Crystal record: Zr4CAs4 (I4/mmm)

The formula and the starting structure were drawn at random, so another structure may well be more stable.

How was it computed?
We optimised the atoms and lattice with plane-wave PBEsol in GPAW, keeping the symmetry. For comparison we relaxed it with the machine-learned potential PET-OMat-S.

Computing times, on virtual CPUs of a shared server
Method | k-points | One run
PBEsol (GPAW) | 5×5×5 | 8.6 min on 4 CPUs
PET-OMat-S | n/a | under 1 s on 1 CPU
One run is the wall time to compute the 9-atom cell from scratch, at fixed geometry with those k-points, plus any analysis of its bands, orbitals and charges, which differs between methods.

The formation energy's elemental references include diamond-cubic C.

Where are the atoms?
The crystal is tetragonal (I4/mmm). Its primitive cell in POSCAR format:
Zr4CAs4
1.0
0 -4.6339 0
-4.6339 0 0
2.317 -2.317 -10.7595
C As Zr
1 4 4
Direct
0.5 0.5 0
0.75 0.75 0.5
0.0754 0.9246 0.8492
0.25 0.25 0.5
0.9246 0.0754 0.1508
0 0.5 0
0.1966 0.8034 0.6069
0.5 0 0
0.8034 0.1966 0.3931

What is known of its stability?
At 0 K, PBEsol finds it unstable, with imaginary vibration at the zone centre (down to 58i cm⁻¹).

What does the calculation predict?
Property | Method and value
Formation energy (eV/atom) | PBEsol gives −0.367, PET-OMat-S gives −0.441
Volume per atom (Å³) | PBEsol gives 25.67, PET-OMat-S gives 26.53
Highest TO phonon at Γ (cm⁻¹) | PBEsol gives 370, PET-OMat-S gives 322

It has no band gap in PBEsol.